Relaxed crystal structures

TiTaSi (Fddd), relaxed in revTPSS:
{"group": "Fddd", "origin": 2, "cell": {"a": 4.977, "b": 8.594, "c": 17.455}, "sites": [["Ti", "16f", 0.125, 0.296, 0.125], ["Ta", "16g", 0.125, 0.125, 0.5466], ["Si", "16g", 0.125, 0.125, 0.0008]]}
